Relaxed surfaces of Nb4N5 (P-3m1)

Miller indices refer to the conventional cell with roughly a = 3.0 Å, c = 12.5 Å. A slab's termination, or an adsorbate's site, needn't be the most stable one. Unless it was free, the lattice is the bulk crystal's, which may come from another functional.

A (0001) slab (5 N and 4 Nb atoms), relaxed in r2SCAN:
9
Lattice="2.9937 0 0 -1.4969 2.5926 0 0 0 25.6071" pbc="T T F"
N 0 0 7.547
Nb 0 1.728 8.56
N 0 0 10.087
Nb 1.497 0.864 11.41
N 0 0 12.804
Nb 0 1.728 14.198
N 0 0 15.521
Nb 1.497 0.864 17.047
N 0 0 18.06

A (0001) slab with F added as an adsorbate (1 F, 35 N and 28 Nb atoms), relaxed in r2SCAN with the first 35 atoms held:
64
Lattice="-1.4969 7.7779 0 -7.4843 2.5926 0 0 0 25.6071" pbc="T T F"
N 0 0 6.297
N -4.491 2.593 6.297
N -1.497 2.593 6.297
N -5.987 5.185 6.297
N -2.994 5.185 6.297
N -7.484 7.778 6.297
N -4.491 7.778 6.297
Nb -2.994 1.728 7.31
Nb -7.484 4.321 7.31
Nb -4.491 4.321 7.31
Nb -1.497 4.321 7.31
Nb -5.987 6.914 7.31
Nb -2.994 6.914 7.31
Nb -7.484 9.506 7.31
N 0 0 8.837
N -4.491 2.593 8.837
N -1.497 2.593 8.837
N -5.987 5.185 8.837
N -2.994 5.185 8.837
N -7.484 7.778 8.837
N -4.491 7.778 8.837
Nb -1.497 0.864 10.16
Nb -5.987 3.457 10.16
Nb -2.994 3.457 10.16
Nb -7.484 6.049 10.16
Nb -4.491 6.049 10.16
Nb -1.497 6.049 10.16
Nb -5.987 8.642 10.16
N 0 0 11.554
N -4.491 2.593 11.554
N -1.497 2.593 11.554
N -5.987 5.185 11.554
N -2.994 5.185 11.554
N -7.484 7.778 11.554
N -4.491 7.778 11.554
Nb -7.484 4.321 12.943
Nb -4.497 4.331 12.924
Nb -1.502 4.311 12.924
Nb -2.982 6.914 12.924
Nb -3.009 1.718 12.988
Nb -5.989 6.932 12.988
Nb -7.468 9.499 12.988
N -2.994 5.185 14.243
N -7.469 2.6 14.271
N -1.498 2.576 14.271
N -4.49 2.691 14.259
N -6.001 5.194 14.271
N -7.57 7.729 14.259
N -4.405 7.728 14.259
Nb -3.024 3.457 15.745
Nb -1.482 6.024 15.745
Nb -4.476 6.075 15.745
Nb -1.524 0.82 15.774
Nb -5.935 3.455 15.774
Nb -7.509 6.096 15.774
N -1.498 2.544 16.777
N -7.442 2.616 16.777
N -6.029 5.21 16.777
N -2.994 5.185 16.758
N -4.474 2.64 16.931
N -4.458 7.74 16.931
N -7.534 7.769 16.931
Nb -5.987 8.642 17.641
F -5.987 8.642 19.506

A (0001) slab (35 N and 28 Nb atoms), relaxed in r2SCAN with the first 35 atoms held:
63
Lattice="-1.4969 7.7779 0 -7.4843 2.5926 0 0 0 25.6071" pbc="T T F"
N 0 0 6.297
N -4.491 2.593 6.297
N -1.497 2.593 6.297
N -5.987 5.185 6.297
N -2.994 5.185 6.297
N -7.484 7.778 6.297
N -4.491 7.778 6.297
Nb -2.994 1.728 7.31
Nb -7.484 4.321 7.31
Nb -4.491 4.321 7.31
Nb -1.497 4.321 7.31
Nb -5.987 6.914 7.31
Nb -2.994 6.914 7.31
Nb -7.484 9.506 7.31
N 0 0 8.837
N -4.491 2.593 8.837
N -1.497 2.593 8.837
N -5.987 5.185 8.837
N -2.994 5.185 8.837
N -7.484 7.778 8.837
N -4.491 7.778 8.837
Nb -1.497 0.864 10.16
Nb -5.987 3.457 10.16
Nb -2.994 3.457 10.16
Nb -7.484 6.049 10.16
Nb -4.491 6.049 10.16
Nb -1.497 6.049 10.16
Nb -5.987 8.642 10.16
N 0 0 11.554
N -4.491 2.593 11.554
N -1.497 2.593 11.554
N -5.987 5.185 11.554
N -2.994 5.185 11.554
N -7.484 7.778 11.554
N -4.491 7.778 11.554
Nb -7.484 4.321 12.915
Nb -4.497 4.329 12.928
Nb -1.5 4.312 12.928
Nb -2.984 6.915 12.928
Nb -3.01 1.72 12.993
Nb -5.987 6.932 12.993
Nb -7.468 9.497 12.993
N -2.994 5.185 14.237
N -7.473 2.598 14.265
N -1.497 2.58 14.265
N -4.498 2.688 14.271
N -5.998 5.192 14.265
N -7.563 7.724 14.271
N -4.404 7.737 14.271
Nb -1.446 0.854 15.753
Nb -3.04 3.444 15.752
Nb -6.004 3.506 15.753
Nb -7.519 6.011 15.753
Nb -1.462 6.016 15.752
Nb -4.479 6.096 15.752
N -1.561 2.598 16.801
N -5.951 5.238 16.801
N -2.994 5.185 16.751
N -8.954 10.313 16.801
N -4.523 2.651 16.966
N -7.518 7.72 16.966
N -4.424 7.777 16.966
Nb -5.987 8.642 17.524
